Relaxed structures from a DFT study of an O vacancy holding one H in amorphous In-Ga-Zn oxide (In:Ga:Zn = 2:1:3)

They can include metastable forms and reference structures, such as a clean host or a free molecule. Learned potentials proposed many of the starting structures, and made any amorphous part.

A periodic cell (Ga12HIn24O89Zn36, charge +1), relaxed in r2SCAN:
162
Lattice="12.7144 0 0 0 12.7144 0 0 0 12.7144" pbc="T T T"
O 1.734 3.249 0.108
Zn 10.084 11.184 0.065
O 12.1 11.235 0.342
O 9.077 0.085 0.562
Zn 7.849 9.142 0.603
Zn 11.896 9.294 0.648
O 11.819 1.5 0.667
Zn 5.339 11.165 0.883
O 5.873 0.262 0.988
Zn 9.892 1.883 0.993
In 3.44 4.184 1.092
O 2.289 5.983 1.123
Zn 4.693 7.381 1.113
H 2.035 9.336 1.083
Zn 10.058 7.307 1.172
O 9.808 9.446 1.222
O 1.873 0.492 1.285
O 6.614 7.793 1.336
Ga 0.093 12.709 1.255
Zn 0.212 2.981 1.357
O 11.722 4.571 1.416
In 7.124 5.746 1.444
Ga 0.405 5.955 1.488
O 12.033 7.586 1.558
O 7.193 10.618 1.71
O 5.058 5.487 1.825
In 7.574 0.01 2.156
O 9.017 5.967 2.172
O 4.356 10.491 2.467
O 9.734 2.34 2.902
In 2.636 9.307 2.894
Zn 2.458 1.439 2.959
O 6.918 1.844 2.981
O 3.585 3.294 2.965
O 12.216 12.452 2.973
O 0.951 2.744 3.117
In 10.443 4.45 3.097
O 4.38 7.912 3.051
In 6.151 9.219 3.064
O 0.53 5.689 3.373
In 9.313 10.125 3.402
Zn 10.653 0.751 3.543
Ga 4.859 6.171 3.586
Zn 12.068 7.849 3.6
O 8.047 8.537 3.608
O 9.078 12.201 3.57
Zn 5.14 2.29 3.819
In 2.09 4.472 3.943
O 3.938 0.814 3.99
O 1.186 8.362 3.952
Ga 8.046 2.667 4.128
O 6.542 6.01 4.23
O 10.741 6.402 4.179
O 8.705 4.396 4.446
In 8.586 6.667 4.354
O 10.96 9.304 4.371
O 2.212 10.857 4.364
In 4.229 11.577 4.396
O 6.227 10.789 4.453
Zn 0.008 2.507 4.811
O 3.635 5.61 4.776
In 0.403 11.949 4.776
O 11.273 3.678 4.946
O 1.227 1.115 5.322
O 6.21 3.017 5.32
O 11.206 0.314 5.423
In 12.159 5.607 5.552
O 8.664 1.88 5.703
O 1.108 4.241 5.82
O 8.731 10.481 5.806
Zn 6.368 4.86 5.929
In 1.49 9 5.922
In 9.141 12.527 5.951
Zn 3.862 6.861 6.229
Ga 6.812 10.705 6.198
O 8.839 7.433 6.316
O 3.523 8.72 6.339
In 10.18 9.016 6.295
O 0.096 10.579 6.278
In 9.572 3.826 6.393
O 4.587 11.226 6.448
O 0.199 7.316 6.474
Zn 6.677 1.715 6.678
O 7.155 12.438 6.876
Ga 1.855 1.564 6.968
O 5.526 6.264 7.087
Zn 11.526 1.057 7.156
O 7.9 4.858 7.233
O 3.05 2.919 7.322
O 11.019 5.12 7.337
O 6.401 9.285 7.342
Ga 2.059 4.434 7.386
O 2.791 6.084 7.724
In 7.271 7.319 7.735
Ga 4.564 9.523 7.709
Ga 4.072 12.349 7.79
O 2.308 0.057 7.928
O 10.451 2.635 7.931
O 0.305 1.859 8.012
O 9.963 12.697 7.958
O 5.097 1.128 8.123
Ga 12.609 10.359 8.079
O 1.242 9.118 8.239
O 10.889 9.611 8.163
In 0.729 6.941 8.471
O 7.65 2.015 8.556
Zn 11.945 3.651 8.644
Zn 10.025 5.931 8.745
Zn 6.67 0.226 8.85
Zn 7.272 3.973 8.838
O 0.858 4.732 8.8
Ga 9.366 1.531 8.877
O 4.463 10.994 8.969
Zn 4.07 2.552 9.051
In 4.458 6.092 9.072
O 8.918 7.532 9.184
O 4.194 8.358 9.204
Zn 1.123 0.674 9.431
O 5.378 4.039 9.37
O 12.458 11.625 9.376
O 11.606 6.916 9.594
Zn 10.493 11.781 9.595
O 6.292 6.895 9.735
Zn 2.46 9.078 9.777
O 8.763 4.747 10.022
In 10.472 8.688 10.049
O 2.418 2.327 10.132
O 1.679 7.366 10.357
O 7.288 12.085 10.367
O 10.043 0.935 10.518
O 12.017 3.441 10.706
Zn 7.706 10.355 10.685
In 1.424 4.103 10.81
Zn 4.097 11.462 10.766
O 3.412 5.143 10.863
In 7.998 6.607 10.926
Zn 5.404 8.482 10.878
O 9.707 10.544 10.886
O 2.258 10.499 11.098
Zn 0.387 11.069 11.234
O 0.646 0.459 11.295
Zn 5.216 4.316 11.307
Zn 12.671 7.341 11.267
O 4.2 0.515 11.443
Zn 11.728 1.612 11.365
O 12.079 9.141 11.415
Zn 8.321 0.548 11.517
O 7.065 2.005 11.537
O 7.408 8.703 11.47
Zn 8.052 3.631 11.557
Zn 2.553 6.554 11.914
In 10.951 4.803 12.023
O 9.858 6.683 12.044
O 4.935 10.223 12.004
In 2.419 1.348 12.095
O 6.862 5.177 12.164
O 0.226 5.689 12.157
O 3.994 7.804 12.173
Ga 5.544 1.42 12.354
Zn 3.127 9.545 12.547
O 4.627 3.004 12.614
O 9.552 3.436 12.681

A periodic cell (Ga12HIn24O89Zn36, charge +1), relaxed in HSE06:
162
Lattice="12.7144 0 0 0 12.7144 0 0 0 12.7144" pbc="T T T"
Zn 10.088 11.185 0.049
O 1.749 3.245 0.095
O 12.102 11.234 0.339
O 9.08 0.086 0.548
Zn 7.833 9.146 0.601
Zn 11.879 9.287 0.639
O 11.835 1.497 0.667
Zn 5.342 11.18 0.89
O 5.912 0.267 0.962
Zn 9.91 1.877 1.006
In 3.445 4.181 1.096
O 2.287 5.957 1.127
Zn 4.683 7.385 1.136
H 2.028 9.334 1.124
Zn 10.066 7.279 1.174
O 9.802 9.446 1.214
O 1.863 0.502 1.272
O 6.607 7.802 1.346
Ga 0.091 12.703 1.261
Zn 0.227 2.98 1.352
O 11.72 4.565 1.442
In 7.12 5.772 1.435
Ga 0.403 5.956 1.498
O 12.028 7.585 1.572
O 7.195 10.62 1.719
O 5.07 5.497 1.834
In 7.591 0.007 2.141
O 9.001 5.957 2.181
O 4.364 10.486 2.463
Zn 2.473 1.453 2.941
O 9.753 2.33 2.908
In 2.641 9.326 2.914
O 6.941 1.823 2.985
O 3.596 3.325 2.97
O 12.23 12.45 2.98
O 0.985 2.773 3.108
In 10.441 4.446 3.113
O 4.388 7.925 3.07
In 6.153 9.228 3.067
O 0.543 5.709 3.379
In 9.311 10.109 3.37
O 9.076 12.168 3.549
Zn 10.646 0.719 3.563
Ga 4.874 6.183 3.59
Zn 12.068 7.851 3.615
O 8.045 8.536 3.611
Zn 5.156 2.295 3.812
In 2.104 4.505 3.937
O 3.955 0.818 3.96
O 1.178 8.41 3.968
Ga 8.059 2.653 4.127
O 6.55 6.016 4.24
O 10.735 6.39 4.198
O 2.233 10.901 4.316
O 8.713 4.382 4.443
In 8.583 6.665 4.351
O 10.918 9.289 4.39
In 4.233 11.592 4.386
O 6.199 10.774 4.46
Zn 0.048 2.541 4.793
O 3.639 5.637 4.77
In 0.424 11.946 4.771
O 11.283 3.676 4.946
O 1.213 1.112 5.324
O 6.225 3.011 5.315
O 11.195 0.265 5.431
In 12.156 5.594 5.56
O 8.685 1.862 5.69
O 1.122 4.244 5.806
O 8.682 10.495 5.824
Zn 6.403 4.863 5.925
In 1.489 8.959 5.947
In 9.132 12.514 5.96
Ga 6.761 10.729 6.208
Zn 3.877 6.856 6.252
O 8.788 7.433 6.317
In 10.091 9.026 6.282
O 0.174 10.584 6.274
In 9.581 3.812 6.385
O 3.511 8.719 6.371
O 4.597 11.243 6.443
O 0.278 7.246 6.48
Zn 6.691 1.718 6.674
O 7.147 12.453 6.873
Ga 1.847 1.567 6.96
Zn 11.515 1.052 7.142
O 5.549 6.27 7.101
O 7.92 4.82 7.217
O 3.037 2.918 7.316
O 11.012 5.114 7.332
Ga 2.062 4.438 7.378
O 6.382 9.31 7.372
O 2.819 6.062 7.744
Ga 4.546 9.517 7.735
In 7.247 7.359 7.753
Ga 4.064 12.348 7.786
O 2.307 0.068 7.915
O 10.453 2.632 7.923
O 0.297 1.855 7.997
O 9.948 12.7 7.955
O 5.086 1.115 8.14
O 10.89 9.593 8.106
Ga 12.604 10.347 8.055
O 1.213 9.09 8.253
O 7.655 2.018 8.548
In 0.731 6.923 8.487
Zn 11.952 3.644 8.642
Zn 10.001 5.929 8.735
Zn 6.677 0.242 8.849
Zn 7.271 3.979 8.833
O 0.869 4.728 8.796
Ga 9.366 1.536 8.866
Zn 4.069 2.558 9.036
O 4.396 10.986 8.967
In 4.473 6.087 9.078
O 8.912 7.556 9.183
O 4.188 8.347 9.225
Zn 1.125 0.681 9.413
O 5.375 4.049 9.373
O 12.446 11.595 9.363
O 11.594 6.923 9.572
Zn 10.496 11.807 9.597
O 6.296 6.898 9.74
Zn 2.441 9.061 9.787
O 8.741 4.764 10.014
In 10.49 8.705 9.997
O 2.419 2.328 10.132
O 1.655 7.35 10.37
O 7.298 12.083 10.355
O 10.039 0.944 10.505
O 12.036 3.455 10.709
Zn 7.73 10.35 10.66
In 1.439 4.096 10.803
Zn 4.078 11.463 10.776
O 3.41 5.146 10.864
In 8.008 6.617 10.92
Zn 5.392 8.481 10.903
O 9.716 10.537 10.859
O 2.244 10.484 11.11
Zn 0.381 11.066 11.225
O 0.637 0.461 11.268
Zn 5.225 4.324 11.31
Zn 12.638 7.321 11.256
Zn 11.721 1.626 11.366
O 12.049 9.124 11.412
O 4.179 0.518 11.477
Zn 8.307 0.565 11.51
O 7.052 2.025 11.527
O 7.402 8.708 11.467
Zn 8.062 3.646 11.572
Zn 2.555 6.551 11.918
In 10.969 4.79 12.047
O 4.923 10.235 12.013
In 2.392 1.341 12.084
O 9.848 6.633 12.06
O 6.88 5.195 12.17
O 0.215 5.69 12.182
O 3.979 7.812 12.2
Ga 5.537 1.435 12.354
O 4.654 3.03 12.634
O 9.59 3.397 12.64
Zn 3.123 9.557 12.564

A periodic cell (Ga12HIn24O89Zn36, charge -1), relaxed in r2SCAN:
162
Lattice="12.7144 0 0 0 12.7144 0 0 0 12.7144" pbc="T T T"
O 1.73 3.286 0.124
Zn 2.462 9.425 0.129
Zn 10.176 11.023 0.109
O 12.186 11.182 0.383
O 9.133 0.042 0.587
Zn 7.804 9.16 0.634
Zn 12.504 9.199 0.558
O 11.849 1.499 0.671
O 5.902 0.216 0.939
Zn 5.334 11.085 0.85
Zn 9.917 1.853 0.985
In 3.442 4.242 1.065
Zn 10.071 7.431 1.126
O 2.259 6.007 1.152
Zn 4.553 7.584 1.219
O 1.885 0.543 1.288
O 9.718 9.43 1.274
Ga 0.121 12.7 1.265
Zn 0.219 2.998 1.37
O 11.744 4.6 1.433
O 6.521 7.884 1.385
In 7.058 5.86 1.508
Ga 0.397 6.015 1.528
O 12.004 7.601 1.604
O 4.976 5.603 1.802
O 7.253 10.635 1.823
In 7.574 0.029 2.146
O 9.001 6.058 2.152
O 4.435 10.604 2.499
In 2.414 9.618 2.69
O 9.743 2.369 2.89
O 3.601 3.333 2.941
Zn 2.477 1.475 2.955
O 6.915 1.87 2.978
O 12.229 12.502 2.989
O 0.967 2.776 3.128
In 10.425 4.528 3.071
O 4.345 7.998 3.169
In 6.087 9.283 3.156
In 9.214 10.15 3.324
O 0.548 5.72 3.419
Zn 10.644 0.762 3.549
Ga 4.824 6.253 3.59
Zn 12 7.987 3.612
O 9.057 12.241 3.614
O 7.961 8.579 3.732
Zn 5.144 2.343 3.836
In 2.114 4.495 3.945
O 1.092 8.549 3.932
O 3.934 0.876 4.032
Ga 8.098 2.687 4.074
O 6.54 5.978 4.139
O 10.727 6.464 4.187
O 8.706 4.43 4.419
In 8.571 6.706 4.358
O 10.84 9.387 4.39
O 2.215 10.961 4.403
In 4.237 11.633 4.441
O 6.214 10.862 4.539
Zn 12.712 2.558 4.806
O 3.658 5.615 4.811
In 0.382 11.998 4.813
O 11.267 3.733 4.917
O 1.203 1.167 5.34
O 6.182 3.064 5.339
O 11.191 0.357 5.44
In 12.188 5.657 5.507
O 8.679 1.93 5.675
O 1.115 4.255 5.824
Zn 6.364 4.91 5.915
In 1.497 9.066 5.893
O 8.642 10.546 5.933
In 9.114 12.563 5.958
Zn 3.856 6.897 6.246
O 8.794 7.45 6.34
In 10.074 9.084 6.307
O 0.072 10.615 6.3
Ga 6.74 10.801 6.298
In 9.579 3.871 6.38
O 0.285 7.325 6.449
O 3.5 8.751 6.4
O 4.583 11.289 6.53
Zn 6.731 1.784 6.656
O 7.12 12.558 6.891
Ga 1.837 1.616 6.977
O 5.539 6.317 7.09
Zn 11.5 1.09 7.185
O 7.894 4.869 7.215
O 3.045 2.95 7.344
O 11.032 5.165 7.309
Ga 2.05 4.465 7.398
O 6.354 9.359 7.441
O 2.817 6.089 7.739
In 7.235 7.394 7.778
Ga 4.507 9.543 7.782
O 2.242 0.1 7.935
O 10.431 2.688 7.941
Ga 4.003 12.362 7.895
O 9.941 0.039 7.967
O 0.282 1.917 8.017
Ga 12.551 10.378 8.101
O 10.83 9.632 8.172
O 5.018 1.133 8.257
O 1.215 9.177 8.281
O 7.637 2.103 8.537
In 0.712 6.99 8.453
Zn 11.94 3.689 8.659
Zn 10.035 5.987 8.708
Zn 7.251 4.044 8.847
O 0.853 4.773 8.809
Zn 6.632 0.36 8.909
Ga 9.342 1.582 8.897
O 4.213 10.957 9.047
Zn 4.039 2.608 9.097
In 4.432 6.14 9.125
O 8.89 7.519 9.175
O 4.176 8.352 9.26
Zn 1.064 0.709 9.424
O 5.351 4.094 9.41
O 12.374 11.681 9.367
O 11.582 6.972 9.567
Zn 10.353 11.788 9.623
O 6.268 6.919 9.799
Zn 2.442 9.109 9.833
O 8.732 4.748 10.048
In 10.373 8.731 10.084
O 2.395 2.425 10.166
O 7.579 12.147 10.168
O 1.696 7.335 10.296
O 10.057 1.009 10.524
O 12.02 3.472 10.711
In 1.413 4.217 10.857
Zn 5.399 8.525 10.948
Zn 7.463 10.452 10.885
Zn 4.062 11.357 10.932
O 3.441 5.247 11.009
In 8.003 6.604 10.959
O 9.636 10.569 10.953
Zn 12.678 7.393 11.221
O 2.257 10.49 11.226
Zn 0.351 11.112 11.184
O 0.655 0.482 11.289
O 12.032 9.218 11.306
Zn 11.736 1.646 11.368
Zn 5.237 4.368 11.359
O 4.175 0.492 11.454
O 7.535 8.646 11.51
Zn 8.374 0.525 11.556
O 7.081 1.979 11.552
Zn 8.052 3.627 11.603
O 5.54 10.404 11.764
In 10.956 4.828 12.038
Zn 2.554 6.727 11.976
O 9.89 6.692 12.032
In 2.42 1.399 12.089
O 0.206 5.718 12.134
O 6.878 5.179 12.234
Ga 5.535 1.407 12.348
O 3.916 8.113 12.265
O 4.622 2.998 12.614
O 9.581 3.428 12.695
H 1.185 8.257 12.679

A periodic cell (Ga12HIn24O89Zn36, charge -1), relaxed in HSE06:
162
Lattice="12.7144 0 0 0 12.7144 0 0 0 12.7144" pbc="T T T"
O 1.748 3.287 0.12
Zn 2.464 9.422 0.13
Zn 10.177 11.013 0.077
O 12.184 11.182 0.379
O 9.132 0.042 0.575
Zn 7.791 9.159 0.631
Zn 12.494 9.193 0.565
O 11.867 1.496 0.668
O 5.935 0.229 0.93
Zn 5.342 11.107 0.851
Zn 9.938 1.844 0.976
In 3.455 4.239 1.076
Zn 10.076 7.416 1.118
O 2.265 5.986 1.16
O 1.879 0.555 1.269
Zn 4.55 7.584 1.254
O 9.713 9.424 1.256
Ga 0.127 12.693 1.263
Zn 0.237 2.996 1.369
O 6.525 7.884 1.389
O 11.749 4.599 1.45
In 7.067 5.879 1.479
Ga 0.404 6.019 1.534
O 12.001 7.595 1.619
O 5.006 5.597 1.818
O 7.255 10.637 1.826
In 7.587 0.021 2.136
O 8.989 6.058 2.163
O 4.442 10.594 2.493
In 2.385 9.674 2.688
Zn 2.505 1.495 2.924
O 9.803 2.343 2.882
O 6.951 1.846 3.011
O 3.61 3.36 2.95
O 12.26 12.482 2.991
O 0.999 2.798 3.123
In 10.45 4.555 3.087
O 4.389 7.993 3.195
In 6.092 9.291 3.161
In 9.219 10.131 3.281
O 0.552 5.73 3.424
Zn 10.656 0.699 3.552
Ga 4.86 6.251 3.602
Zn 11.998 7.995 3.627
O 9.058 12.204 3.599
O 7.967 8.585 3.728
Zn 5.163 2.352 3.87
In 2.128 4.526 3.942
O 1.081 8.596 3.943
O 3.956 0.873 3.988
Ga 8.213 2.645 4.011
O 6.556 5.983 4.187
O 10.72 6.463 4.213
O 8.725 4.401 4.389
In 8.56 6.708 4.355
O 10.803 9.38 4.402
O 2.232 11.006 4.368
In 4.244 11.644 4.427
O 6.192 10.851 4.548
Zn 0.037 2.596 4.793
O 3.66 5.642 4.8
In 0.408 12.006 4.816
O 11.278 3.741 4.916
O 11.178 0.311 5.441
O 1.181 1.172 5.36
O 6.094 3.072 5.408
In 12.189 5.653 5.52
O 8.695 1.918 5.65
O 1.129 4.264 5.816
Zn 6.369 4.907 5.932
In 1.496 9.036 5.905
O 8.598 10.562 5.98
In 9.105 12.55 5.963
Zn 3.863 6.89 6.264
O 8.745 7.456 6.336
In 9.997 9.088 6.29
O 0.14 10.625 6.296
Ga 6.693 10.828 6.311
In 9.584 3.872 6.364
O 3.484 8.748 6.425
O 0.342 7.279 6.454
O 4.585 11.309 6.526
Zn 6.777 1.806 6.629
O 7.109 12.582 6.881
Ga 1.821 1.619 6.991
O 5.553 6.333 7.115
Zn 11.483 1.096 7.16
O 7.913 4.839 7.196
O 11.022 5.167 7.3
O 3.022 2.945 7.356
Ga 2.05 4.469 7.398
O 6.331 9.384 7.468
O 2.838 6.071 7.756
In 7.213 7.436 7.794
Ga 4.487 9.528 7.803
O 2.222 0.093 7.921
O 10.429 2.694 7.923
Ga 3.978 12.349 7.9
O 9.928 0.051 7.96
O 0.263 1.904 8.021
O 10.831 9.617 8.116
Ga 12.545 10.364 8.075
O 4.977 1.09 8.339
O 1.187 9.152 8.289
O 7.642 2.108 8.527
In 0.709 6.979 8.464
Zn 11.945 3.681 8.66
Zn 10.014 5.985 8.702
Zn 7.249 4.052 8.836
O 0.855 4.773 8.807
Zn 6.643 0.372 8.891
Ga 9.344 1.594 8.883
O 4.135 10.931 9.039
Zn 4.034 2.613 9.097
In 4.446 6.138 9.128
O 8.886 7.543 9.169
O 4.169 8.336 9.279
Zn 1.028 0.658 9.399
O 5.351 4.104 9.411
O 12.36 11.646 9.36
O 11.57 6.982 9.549
Zn 10.344 11.811 9.618
O 6.274 6.926 9.801
Zn 2.427 9.098 9.834
O 8.718 4.766 10.034
In 10.389 8.751 10.032
O 2.394 2.44 10.18
O 7.573 12.152 10.168
O 1.673 7.328 10.304
O 10.054 1.022 10.509
O 12.027 3.485 10.716
In 1.422 4.216 10.857
In 8.013 6.617 10.946
Zn 7.451 10.452 10.868
O 9.637 10.561 10.92
Zn 4.051 11.366 10.925
O 3.439 5.254 11.001
Zn 5.387 8.519 10.972
Zn 12.653 7.377 11.215
O 2.246 10.482 11.23
Zn 0.344 11.093 11.184
O 0.643 0.477 11.266
O 11.999 9.198 11.32
Zn 11.735 1.657 11.364
Zn 5.239 4.38 11.357
O 4.155 0.49 11.51
Zn 8.361 0.546 11.545
O 7.525 8.648 11.508
O 7.072 2 11.554
Zn 8.063 3.644 11.609
O 5.526 10.41 11.759
O 9.879 6.644 12.045
Zn 2.555 6.724 11.978
In 2.392 1.397 12.07
In 10.971 4.817 12.059
O 0.206 5.711 12.148
O 6.895 5.199 12.225
O 3.913 8.104 12.297
Ga 5.529 1.424 12.356
O 4.651 3.028 12.633
O 9.605 3.407 12.672
H 1.178 8.24 12.69

A periodic cell (Ga12HIn24O89Zn36, charge +1), relaxed in r2SCAN:
162
Lattice="12.7144 0 0 0 12.7144 0 0 0 12.7144" pbc="T T T"
Zn 10.134 11.189 0.031
O 1.756 3.235 0.126
O 12.131 11.224 0.348
O 9.113 0.071 0.558
Zn 7.91 9.153 0.593
O 11.854 1.49 0.676
Zn 11.956 9.275 0.655
O 6.059 0.246 0.834
Zn 5.483 11.153 0.773
Zn 9.924 1.868 0.993
In 3.466 4.194 1.112
Zn 4.752 7.528 1.095
O 2.253 5.943 1.171
Zn 10.052 7.275 1.189
O 9.845 9.479 1.217
O 1.919 0.445 1.337
O 6.698 7.793 1.348
Ga 0.116 12.695 1.274
Zn 0.223 2.989 1.36
O 11.699 4.548 1.421
In 7.108 5.728 1.447
Ga 0.374 5.94 1.506
O 12.001 7.567 1.58
O 7.163 10.583 1.748
O 5.031 5.587 1.83
H 3.463 11.786 1.949
In 7.61 0.01 2.159
O 9.005 5.927 2.179
O 4.096 11.102 2.244
In 2.342 9.338 2.55
O 9.705 2.333 2.898
Zn 2.437 1.472 3.037
O 6.881 1.793 3.024
O 3.593 3.311 2.994
O 4.456 8.145 3.003
O 12.18 12.443 2.972
O 0.952 2.766 3.124
In 10.43 4.436 3.108
In 6.355 9.115 3.136
O 0.474 5.663 3.394
In 9.478 10.15 3.352
Zn 10.646 0.777 3.576
Ga 4.833 6.355 3.559
Zn 12.061 7.825 3.638
O 8.259 8.527 3.588
O 9.088 12.188 3.568
Zn 5.11 2.273 3.871
In 2.1 4.527 3.929
O 1.177 8.329 3.911
O 3.891 0.816 4.088
Ga 8.01 2.662 4.139
O 6.51 6.141 4.245
O 10.728 6.398 4.203
O 2.144 10.807 4.257
O 8.672 4.391 4.449
In 8.597 6.634 4.382
O 11.039 9.354 4.447
O 6.067 10.681 4.44
In 4.113 11.537 4.444
O 3.597 5.758 4.712
Zn 0.027 2.541 4.825
In 0.369 11.927 4.77
O 11.255 3.666 4.955
O 1.196 1.1 5.319
O 6.202 3.048 5.326
O 11.174 0.269 5.436
In 12.158 5.598 5.563
O 8.657 1.874 5.697
O 1.121 4.231 5.806
O 8.643 10.483 5.797
Zn 6.354 4.901 5.917
In 1.506 8.989 5.851
In 9.104 12.513 5.965
Ga 6.715 10.723 6.194
Zn 3.853 6.882 6.26
O 8.801 7.438 6.334
In 10.1 9.043 6.305
O 0.198 10.6 6.314
In 9.558 3.812 6.403
O 3.507 8.742 6.377
O 0.255 7.288 6.461
O 4.583 11.249 6.477
Zn 6.664 1.734 6.681
O 7.108 12.458 6.847
Ga 1.846 1.546 6.961
O 5.515 6.272 7.103
Zn 11.515 1.041 7.153
O 7.888 4.854 7.22
O 3.04 2.902 7.318
O 11.007 5.115 7.335
Ga 2.05 4.418 7.39
O 6.364 9.303 7.369
O 2.796 6.058 7.733
In 7.242 7.345 7.76
Ga 4.527 9.519 7.759
Ga 4.069 12.358 7.834
O 2.304 0.055 7.938
O 10.45 2.624 7.934
O 0.297 1.844 8.008
O 9.939 12.691 7.961
O 10.888 9.627 8.145
Ga 12.634 10.337 8.091
O 5.091 1.138 8.155
O 1.236 9.083 8.295
O 7.656 2.026 8.53
In 0.737 6.936 8.47
Zn 11.94 3.639 8.65
Zn 10.013 5.936 8.739
Zn 7.26 3.981 8.831
O 0.851 4.716 8.799
Zn 6.672 0.255 8.864
Ga 9.362 1.528 8.889
O 4.42 10.989 9.005
Zn 4.057 2.567 9.056
In 4.441 6.093 9.1
O 8.912 7.546 9.186
O 4.17 8.338 9.227
Zn 1.121 0.676 9.437
O 5.369 4.049 9.375
O 12.466 11.61 9.387
O 11.6 6.91 9.586
Zn 10.501 11.778 9.586
O 6.284 6.905 9.754
Zn 2.436 9.03 9.849
O 8.757 4.759 10.01
In 10.485 8.691 10.032
O 2.418 2.323 10.146
O 7.326 12.083 10.343
O 1.676 7.296 10.378
O 10.049 0.929 10.522
O 12.024 3.428 10.712
Zn 7.718 10.348 10.664
In 1.425 4.104 10.822
Zn 4.032 11.411 10.819
O 3.408 5.127 10.9
In 7.999 6.616 10.932
Zn 5.385 8.49 10.888
O 9.721 10.539 10.876
O 2.249 10.436 11.184
Zn 0.397 11.054 11.239
O 0.661 0.448 11.308
Zn 5.219 4.322 11.316
Zn 12.662 7.316 11.265
Zn 11.735 1.598 11.37
O 7.058 2.016 11.422
O 12.079 9.12 11.42
O 4.186 0.483 11.479
Zn 8.315 0.549 11.536
Zn 8.057 3.63 11.535
O 7.428 8.712 11.479
In 10.942 4.787 12.024
Zn 2.545 6.535 11.972
O 4.924 10.165 12.004
In 2.418 1.343 12.116
O 9.847 6.662 12.061
O 6.868 5.169 12.168
O 0.208 5.671 12.175
O 3.98 7.784 12.161
Ga 5.561 1.434 12.291
O 4.668 3.01 12.646
O 9.555 3.394 12.653
Zn 3.048 9.507 12.71

A periodic cell (Ga12HIn24O89Zn36, charge +1), relaxed in HSE06:
162
Lattice="12.7144 0 0 0 12.7144 0 0 0 12.7144" pbc="T T T"
Zn 3.05 9.528 0.012
Zn 10.139 11.191 0.015
O 1.772 3.231 0.114
O 12.134 11.224 0.346
O 9.121 0.071 0.548
Zn 7.891 9.156 0.59
Zn 11.934 9.267 0.641
O 11.87 1.487 0.677
O 6.128 0.257 0.784
Zn 5.48 11.187 0.771
Zn 9.94 1.862 1.005
In 3.473 4.191 1.116
Zn 4.75 7.527 1.122
O 2.252 5.916 1.173
Zn 10.062 7.235 1.189
O 9.836 9.48 1.208
O 1.908 0.456 1.328
Ga 0.113 12.689 1.282
Zn 0.238 2.988 1.356
O 11.699 4.542 1.449
In 7.112 5.746 1.431
O 6.703 7.795 1.358
Ga 0.374 5.94 1.516
O 11.996 7.566 1.589
O 5.051 5.588 1.84
O 7.152 10.584 1.751
H 3.451 11.814 1.938
In 7.628 -0.001 2.148
O 8.992 5.912 2.19
O 4.104 11.154 2.228
In 2.314 9.367 2.572
O 9.721 2.317 2.904
Zn 2.451 1.488 3.02
O 6.899 1.76 3.034
O 3.602 3.34 2.997
O 4.489 8.145 3.023
O 12.194 12.44 2.982
O 0.984 2.798 3.116
In 10.426 4.423 3.122
In 6.363 9.127 3.142
In 9.485 10.127 3.317
O 0.49 5.688 3.399
O 9.088 12.145 3.548
Zn 10.634 0.739 3.596
Ga 4.862 6.356 3.565
O 8.254 8.53 3.607
Zn 12.054 7.82 3.65
Zn 5.122 2.277 3.866
In 2.115 4.561 3.925
O 1.151 8.379 3.935
O 3.891 0.832 4.086
Ga 8.018 2.643 4.141
O 10.722 6.38 4.22
O 2.159 10.847 4.216
O 6.527 6.134 4.263
O 8.682 4.371 4.445
In 8.597 6.628 4.383
O 6.042 10.676 4.441
In 4.114 11.561 4.427
O 10.997 9.337 4.463
O 3.607 5.781 4.705
Zn 0.064 2.572 4.807
In 0.385 11.923 4.77
O 11.265 3.664 4.954
O 1.175 1.096 5.324
O 6.221 3.037 5.319
O 11.162 0.221 5.447
In 12.155 5.586 5.572
O 8.678 1.851 5.687
O 1.135 4.24 5.794
O 8.597 10.495 5.828
Zn 6.389 4.9 5.916
In 1.502 8.952 5.879
In 9.095 12.497 5.981
Ga 6.669 10.743 6.199
Zn 3.868 6.874 6.276
O 8.76 7.436 6.337
In 10.025 9.05 6.29
O 0.264 10.602 6.312
In 9.569 3.794 6.395
O 3.491 8.734 6.41
O 0.314 7.229 6.471
O 4.58 11.265 6.461
Zn 6.677 1.733 6.679
O 7.097 12.467 6.846
Ga 1.837 1.549 6.953
Zn 11.503 1.035 7.143
O 5.538 6.277 7.116
O 7.909 4.811 7.204
O 3.026 2.902 7.313
O 11.001 5.105 7.33
Ga 2.053 4.423 7.383
O 6.34 9.324 7.387
O 2.823 6.039 7.749
In 7.219 7.385 7.773
Ga 4.507 9.511 7.784
Ga 4.06 12.356 7.824
O 2.303 0.068 7.927
O 10.452 2.62 7.931
O 0.289 1.841 7.995
O 9.925 12.694 7.963
O 10.886 9.61 8.092
Ga 12.626 10.326 8.07
O 5.08 1.125 8.168
O 1.206 9.06 8.309
O 7.658 2.026 8.523
In 0.738 6.92 8.485
Zn 11.948 3.632 8.65
Zn 9.991 5.936 8.725
Zn 7.259 3.985 8.825
O 0.862 4.714 8.798
Zn 6.676 0.264 8.863
Ga 9.36 1.532 8.882
Zn 4.057 2.572 9.039
O 4.369 10.986 8.997
In 4.457 6.091 9.102
O 8.907 7.569 9.184
O 4.162 8.33 9.248
Zn 1.126 0.686 9.422
O 5.365 4.059 9.375
O 12.454 11.583 9.377
O 11.588 6.918 9.562
Zn 10.505 11.805 9.593
O 6.289 6.91 9.755
Zn 2.416 9.015 9.86
O 8.737 4.776 9.999
In 10.502 8.708 9.982
O 2.423 2.324 10.148
O 7.322 12.082 10.34
O 1.652 7.284 10.391
O 10.041 0.937 10.515
Zn 7.741 10.346 10.642
O 12.044 3.441 10.717
In 1.442 4.096 10.816
Zn 4.022 11.414 10.822
O 3.408 5.132 10.899
In 8.008 6.625 10.923
Zn 5.373 8.49 10.915
O 9.729 10.532 10.852
O 2.239 10.429 11.19
Zn 0.395 11.054 11.232
O 0.653 0.452 11.283
Zn 5.228 4.332 11.317
Zn 12.628 7.295 11.254
Zn 11.727 1.611 11.372
O 7.047 2.043 11.406
O 12.049 9.103 11.415
O 4.168 0.485 11.522
Zn 8.29 0.562 11.539
Zn 8.072 3.646 11.546
O 7.422 8.715 11.474
In 10.962 4.771 12.049
Zn 2.552 6.535 11.975
O 4.914 10.179 12.013
In 2.393 1.336 12.109
O 9.837 6.612 12.075
O 6.886 5.185 12.167
O 0.198 5.671 12.2
O 3.97 7.796 12.194
Ga 5.558 1.454 12.287
O 9.59 3.362 12.62
O 4.696 3.037 12.664
